Relaxed structures: Fr2ScInCl6

One point defect at a time was put into Fr2ScInCl6: Cl vacancy; Sc interstitial; Fr interstitial. The perfect cell has 30 atoms. Its lattice was held, and the atoms relaxed.

Fr2ScInCl6 (Fm-3m), relaxed in r2SCAN (VASP):
{"group": "Fm-3m", "cell": {"a": 11.044}, "sites": [["Cl", "24e", 0, 0, 0.2259], ["Fr", "8c", 0.25, 0.25, 0.25], ["In", "4b", 0, 0, 0.5], ["Sc", "4a", 0, 0, 0]]}

Fr2ScInCl6 (Fm-3m), relaxed in PBEsol (VASP):
{"group": "Fm-3m", "cell": {"a": 10.908}, "sites": [["Cl", "24e", 0, 0, 0.2269], ["Fr", "8c", 0.25, 0.25, 0.25], ["In", "4b", 0, 0, 0.5], ["Sc", "4a", 0, 0, 0]]}

A neutral Cl vacancy in Fr2ScInCl6 (Fm-3m), 30-atom cell, spin-polarized, relaxed in r2SCAN (VASP):
29
Lattice="0 5.5218 -5.5218 0 5.5218 5.5218 16.5655 0 -5.5218" pbc="T T T"
Cl 10.984 5.522 -8.028
Cl 10.984 3.016 -5.522
Sc 0.254 5.522 -5.522
In 4.524 5.522 -5.522
Cl 8.451 5.522 -5.522
Sc 10.899 5.522 -5.522
Cl 13.442 5.522 -5.522
Cl 10.984 8.028 -5.522
Cl 0.443 5.522 -3.045
Cl 10.984 5.522 -3.016
Fr 2.883 2.761 -2.761
Fr 8.148 2.761 -2.761
Fr 13.696 2.761 -2.761
Fr 2.883 8.283 -2.761
Fr 8.148 8.283 -2.761
Fr 13.696 8.283 -2.761
Cl 5.451 5.522 -2.516
Cl 0.443 2.477 0
Cl 5.451 3.006 0
In 0.011 5.522 0
Cl 2.967 5.522 0
Sc 5.461 5.522 0
Cl 7.966 5.522 0
In 11.045 5.522 0
Cl 14.295 5.522 0
Cl 5.451 8.038 0
Cl 0.443 8.567 0
Cl 5.451 5.522 2.516
Cl 0.443 5.522 3.045

A neutral Cl vacancy in Fr2ScInCl6 (Fm-3m), 30-atom cell, spin-polarized, relaxed in PBEsol (VASP):
29
Lattice="0 5.4538 -5.4538 0 5.4538 5.4538 16.3614 0 -5.4538" pbc="T T T"
Cl 10.856 5.454 -7.939
Cl 10.856 2.969 -5.454
Sc 0.211 5.454 -5.454
In 4.579 5.454 -5.454
Cl 8.339 5.454 -5.454
Sc 10.766 5.454 -5.454
Cl 13.293 5.454 -5.454
Cl 10.856 7.939 -5.454
Cl 0.459 5.454 -3.008
Cl 10.856 5.454 -2.969
Fr 2.846 2.727 -2.727
Fr 8.017 2.727 -2.727
Fr 13.436 2.727 -2.727
Fr 2.846 8.181 -2.727
Fr 8.017 8.181 -2.727
Fr 13.436 8.181 -2.727
Cl 5.396 5.454 -2.496
Cl 0.459 2.445 0
Cl 5.396 2.957 0
In 0.008 5.454 0
Cl 2.929 5.454 0
Sc 5.403 5.454 0
Cl 7.891 5.454 0
In 10.906 5.454 0
Cl 14.089 5.454 0
Cl 5.396 7.95 0
Cl 0.459 8.462 0
Cl 5.396 5.454 2.496
Cl 0.459 5.454 3.008

A neutral Sc interstitial in Fr2ScInCl6 (Fm-3m), 30-atom cell, spin-polarized, relaxed in r2SCAN (VASP):
{"group": "Immm", "cell": {"a": 7.809, "b": 7.809, "c": 33.131}, "sites": [["Cl", "4j", 0, 0.5, 0.0752], ["Cl", "4j", 0, 0.5, 0.2539], ["Cl", "4j", 0, 0.5, 0.4055], ["Cl", "8n", 0.2185, 0.2519, 0], ["Cl", "16o", 0.2236, 0.2675, 0.3278], ["Fr", "4i", 0, 0, 0.1102], ["Fr", "4i", 0, 0, 0.2508], ["Fr", "4i", 0, 0, 0.4071], ["In", "2b", 0, 0.5, 0.5], ["In", "4j", 0, 0.5, 0.1673], ["Sc", "2a", 0, 0, 0], ["Sc", "2d", 0, 0.5, 0], ["Sc", "4j", 0, 0.5, 0.3292]]}

A neutral Sc interstitial in Fr2ScInCl6 (Fm-3m), 30-atom cell, spin-polarized, relaxed in PBEsol (VASP):
{"group": "Immm", "cell": {"a": 7.713, "b": 7.713, "c": 32.723}, "sites": [["Cl", "4j", 0, 0.5, 0.0756], ["Cl", "4j", 0, 0.5, 0.2538], ["Cl", "4j", 0, 0.5, 0.4054], ["Cl", "8n", 0.2195, 0.2552, 0], ["Cl", "16o", 0.2237, 0.2671, 0.3275], ["Fr", "4i", 0, 0, 0.1106], ["Fr", "4i", 0, 0, 0.251], ["Fr", "4i", 0, 0, 0.4076], ["In", "2b", 0, 0.5, 0.5], ["In", "4j", 0, 0.5, 0.1664], ["Sc", "2a", 0, 0, 0], ["Sc", "2d", 0, 0.5, 0], ["Sc", "4j", 0, 0.5, 0.3293]]}

A neutral Fr interstitial in Fr2ScInCl6 (Fm-3m), 30-atom cell, spin-polarized, relaxed in r2SCAN (VASP):
{"group": "Immm", "cell": {"a": 7.809, "b": 7.809, "c": 33.131}, "sites": [["Cl", "4i", 0, 0, 0.0953], ["Cl", "4i", 0, 0, 0.2461], ["Cl", "4i", 0, 0, 0.4245], ["Cl", "8n", 0.2337, 0.3017, 0], ["Cl", "16o", 0.2239, 0.2306, 0.1728], ["Fr", "2b", 0, 0.5, 0.5], ["Fr", "4j", 0, 0.5, 0.0848], ["Fr", "4j", 0, 0.5, 0.2479], ["Fr", "4j", 0, 0.5, 0.3874], ["In", "2a", 0, 0, 0], ["In", "4i", 0, 0, 0.3336], ["Sc", "2c", 0, 0, 0.5], ["Sc", "4i", 0, 0, 0.1709]]}

A neutral Fr interstitial in Fr2ScInCl6 (Fm-3m), 30-atom cell, spin-polarized, relaxed in PBEsol (VASP):
{"group": "Immm", "cell": {"a": 7.713, "b": 7.713, "c": 32.723}, "sites": [["Cl", "4j", 0, 0.5, 0.0754], ["Cl", "4j", 0, 0.5, 0.2538], ["Cl", "4j", 0, 0.5, 0.4053], ["Cl", "8n", 0.2352, 0.1962, 0.5], ["Cl", "16o", 0.2242, 0.268, 0.3273], ["Fr", "2a", 0, 0, 0], ["Fr", "4i", 0, 0, 0.1134], ["Fr", "4i", 0, 0, 0.2522], ["Fr", "4i", 0, 0, 0.4152], ["In", "2b", 0, 0.5, 0.5], ["In", "4j", 0, 0.5, 0.1665], ["Sc", "2d", 0, 0.5, 0], ["Sc", "4j", 0, 0.5, 0.3294]]}
